Relaxed surfaces of CdSb4Rh2Mg3Cu2 (P-4m2)

Miller indices refer to the conventional cell with roughly a = 4.4 Å, c = 12.4 Å. A slab's termination, or an adsorbate's site, needn't be the most stable one. Unless it was free, the lattice is the bulk crystal's, which may come from another functional.

A (114) slab with H added as an adsorbate (4 Cd, 8 Cu, 1 H, 12 Mg, 8 Rh and 16 Sb atoms), relaxed in RPBE with the first 24 atoms held:
49
Lattice="6.3293 0 0 0 17.9423 0 0 0 21.2198" pbc="T T F"
Sb 3.106 0.02 5.829
Sb 3.266 4.623 5.903
Cd 0.127 9.048 5.877
Mg 0.04 13.429 6.048
Sb 3.183 13.437 5.973
Mg 6.204 0.014 6.109
Cu 4.564 2.275 6.053
Mg 6.248 4.63 6.092
Sb 3.253 9.085 6.119
Cu 4.565 15.709 6.073
Rh 4.707 6.859 6.201
Rh 4.736 11.272 6.214
Rh 1.669 4.462 8.046
Sb 0.028 2.277 8.143
Sb 0.025 15.716 8.147
Cu 1.636 0.001 8.155
Mg 3.147 2.241 8.232
Mg 3.147 15.737 8.232
Sb 0.005 6.836 8.287
Rh 1.636 9.11 8.306
Sb 0.03 11.289 8.293
Mg 3.201 11.31 8.322
Cu 1.622 13.528 8.295
Cd 3.146 6.776 8.411
Cd 6.308 4.546 10.308
Sb 3.194 0.012 10.434
Rh 4.804 2.207 10.422
Sb 3.167 4.492 10.438
Sb 3.211 13.533 10.435
Mg 0.031 17.933 10.397
Mg 6.299 9.099 10.493
Cu 4.787 15.694 10.461
Sb 3.191 9.09 10.585
Cu 4.79 11.357 10.593
Rh 4.83 6.867 10.675
Mg 0.113 13.518 10.657
Rh 1.58 0.002 12.503
Rh 1.533 4.48 12.516
Sb 0.117 2.212 12.589
Mg 3.079 6.716 12.62
Cu 1.441 9.118 12.637
Mg 3.145 15.617 12.726
Cd 3.279 2.27 12.818
Sb 0.112 6.738 12.798
Mg 3.154 11.618 12.789
Sb 6.296 15.828 12.755
Sb 6.253 11.284 12.874
Cu 1.386 13.571 13.018
H 2.826 13.464 13.768

A (101) slab (2 Cd, 4 Cu, 6 Mg, 4 Rh and 8 Sb atoms), relaxed in RPBE with the first 14 atoms held:
24
Lattice="4.4755 0 0 0 13.4802 0 0 0 22.8143" pbc="T T F"
Mg 2.238 2.516 6.41
Cu 0 4.014 6.613
Sb 2.238 5.41 6.906
Cd 0 11.913 6.918
Rh 2.238 0.081 7.581
Sb 0 1.463 7.967
Mg 2.238 8.263 7.962
Rh 0 9.678 8.553
Mg 0 4.511 9.107
Sb 2.238 11.251 9.107
Cu 2.238 5.978 9.624
Mg 2.238 0.767 10.162
Sb 0 7.481 10.153
Cu 0 2.302 10.702
Sb 2.238 3.717 11.199
Cd 0 10.506 11.224
Rh 2.238 12.07 11.746
Mg 2.238 6.761 12.228
Sb 0 0.075 12.277
Rh 0 8.17 12.797
Sb 2.238 9.692 13.147
Mg 0 3.072 13.265
Cu 2.238 4.64 13.78
Sb 0 5.932 14.326

A (101) slab (2 Cd, 4 Cu, 6 Mg, 4 Rh and 8 Sb atoms), relaxed in RPBE with the first 14 atoms held:
24
Lattice="4.4755 0 0 0 13.4802 0 0 0 22.8143" pbc="T T F"
Sb 0 5.955 5.977
Cu 2.238 4.664 6.519
Mg 0 3.093 7.051
Sb 2.238 9.707 7.158
Rh 0 8.186 7.513
Sb 0 0.086 8.027
Mg 2.238 6.781 8.082
Rh 2.238 12.082 8.542
Sb 2.238 3.768 9.096
Cd 0 10.509 9.096
Cu 0 2.302 9.612
Mg 2.238 0.767 10.153
Sb 0 7.481 10.162
Cu 2.238 5.978 10.691
Mg 0 4.544 11.136
Sb 2.238 11.256 11.227
Rh 0 9.744 11.68
Sb 0 1.495 12.337
Mg 2.238 8.292 12.303
Rh 2.238 0.114 12.74
Sb 2.238 5.455 13.395
Cd 0 11.951 13.374
Cu 0 4.063 13.651
Mg 2.238 2.564 13.881

A (101) slab with H added as an adsorbate (4 Cd, 8 Cu, 1 H, 12 Mg, 8 Rh and 16 Sb atoms), relaxed in RPBE with the first 28 atoms held:
49
Lattice="8.9509 0 0 0 13.4802 0 0 0 22.8143" pbc="T T F"
Sb 0 5.955 5.977
Sb 4.475 5.955 5.977
Cu 2.238 4.664 6.519
Cu 6.713 4.664 6.519
Mg 0 3.093 7.051
Mg 4.475 3.093 7.051
Sb 2.238 9.707 7.158
Sb 6.713 9.707 7.158
Rh 0 8.186 7.513
Rh 4.475 8.186 7.513
Sb 0 0.086 8.027
Sb 4.475 0.086 8.027
Mg 2.238 6.781 8.082
Mg 6.713 6.781 8.082
Rh 2.238 12.082 8.542
Rh 6.713 12.082 8.542
Sb 2.238 3.768 9.096
Sb 6.713 3.768 9.096
Cd 0 10.509 9.096
Cd 4.475 10.509 9.096
Cu 0 2.302 9.612
Cu 4.475 2.302 9.612
Mg 2.238 0.767 10.153
Mg 6.713 0.767 10.153
Sb 0 7.481 10.162
Sb 4.475 7.481 10.162
Cu 2.238 5.978 10.691
Cu 6.713 5.978 10.691
Mg 0 4.541 11.13
Mg 4.475 4.543 11.132
Sb 2.239 11.237 11.192
Sb 6.707 11.236 11.189
Rh 8.949 9.709 11.661
Rh 4.481 9.669 11.816
Sb 4.474 1.451 12.347
Sb 8.949 1.452 12.338
Mg 2.262 8.301 12.423
Mg 6.689 8.293 12.426
Rh 2.237 0.071 12.721
Rh 6.712 0.068 12.72
H 4.391 8.675 13.138
Sb 2.222 5.414 13.38
Sb 6.725 5.413 13.382
Cd 0 11.882 13.403
Cd 4.473 11.909 13.387
Cu 4.474 4.03 13.64
Cu 8.949 3.998 13.628
Mg 2.24 2.525 13.871
Mg 6.707 2.523 13.871

A (101) slab with H added as an adsorbate (4 Cd, 8 Cu, 1 H, 12 Mg, 8 Rh and 16 Sb atoms), relaxed in RPBE with the first 28 atoms held:
49
Lattice="8.9509 0 0 0 13.4802 0 0 0 22.8143" pbc="T T F"
Sb 0 5.955 5.977
Sb 4.475 5.955 5.977
Cu 2.238 4.664 6.519
Cu 6.713 4.664 6.519
Mg 0 3.093 7.051
Mg 4.475 3.093 7.051
Sb 2.238 9.707 7.158
Sb 6.713 9.707 7.158
Rh 0 8.186 7.513
Rh 4.475 8.186 7.513
Sb 0 0.086 8.027
Sb 4.475 0.086 8.027
Mg 2.238 6.781 8.082
Mg 6.713 6.781 8.082
Rh 2.238 12.082 8.542
Rh 6.713 12.082 8.542
Sb 2.238 3.768 9.096
Sb 6.713 3.768 9.096
Cd 0 10.509 9.096
Cd 4.475 10.509 9.096
Cu 0 2.302 9.612
Cu 4.475 2.302 9.612
Mg 2.238 0.767 10.153
Mg 6.713 0.767 10.153
Sb 0 7.481 10.162
Sb 4.475 7.481 10.162
Cu 2.238 5.978 10.691
Cu 6.713 5.978 10.691
Mg 4.475 4.534 11.162
Sb 6.713 11.273 11.249
Sb 2.237 11.274 11.251
Mg 0.001 4.494 11.412
Rh 0.001 9.756 11.685
Rh 4.475 9.753 11.671
Sb -0.001 1.379 12.122
Mg 2.237 8.288 12.296
Mg 6.716 8.292 12.293
Sb 4.468 1.556 12.497
Rh 2.237 0.139 12.751
Rh 6.709 0.141 12.75
Cd 4.475 11.977 13.342
Sb 2.29 5.502 13.366
Sb 6.657 5.498 13.378
Cd 8.947 11.951 13.423
Cu 4.464 3.98 13.686
Mg 1.926 2.601 13.986
Mg 6.999 2.601 13.953
Cu 8.944 4.392 14.121
H 0.09 3.083 15.072
